Relaxed structures from a DFT study of these cases:
- a (001) superlattice of rock-salt MgO and CaO; 3 and 1 cation planes in turn, stress-free
- rock-salt CaO; stress-free

They can include metastable forms, forms that only their symmetry keeps from distorting, and reference structures, such as a clean host or a free molecule. Many lattices were held, and may come from another functional. Learned potentials proposed many of the starting structures, and made any amorphous part.

A crystal, started in the rock salt structure (CaMg3O4), relaxed in PBEsol with the lattice free:
{"group": "P4/mmm", "cell": {"a": 3.12, "c": 8.692}, "sites": [["Ca", "1c", 0.5, 0.5, 0], ["Mg", "1d", 0.5, 0.5, 0.5], ["Mg", "2g", 0, 0, 0.2628], ["O", "1a", 0, 0, 0], ["O", "1b", 0, 0, 0.5], ["O", "2h", 0.5, 0.5, 0.2651]]}

A crystal, started in the rock salt structure (CaMg3O4), relaxed in r2SCAN+rVV10 with the lattice free:
{"group": "P4/mmm", "cell": {"a": 3.112, "c": 8.668}, "sites": [["Ca", "1c", 0.5, 0.5, 0], ["Mg", "1d", 0.5, 0.5, 0.5], ["Mg", "2g", 0, 0, 0.2634], ["O", "1a", 0, 0, 0], ["O", "1b", 0, 0, 0.5], ["O", "2h", 0.5, 0.5, 0.2659]]}

A crystal, started in the rock salt structure (CaMg3O4), relaxed in LDA with the lattice free:
{"group": "P4/mmm", "cell": {"a": 3.084, "c": 8.592}, "sites": [["Ca", "1c", 0.5, 0.5, 0], ["Mg", "1d", 0.5, 0.5, 0.5], ["Mg", "2g", 0, 0, 0.2623], ["O", "1a", 0, 0, 0], ["O", "1b", 0, 0, 0.5], ["O", "2h", 0.5, 0.5, 0.2649]]}
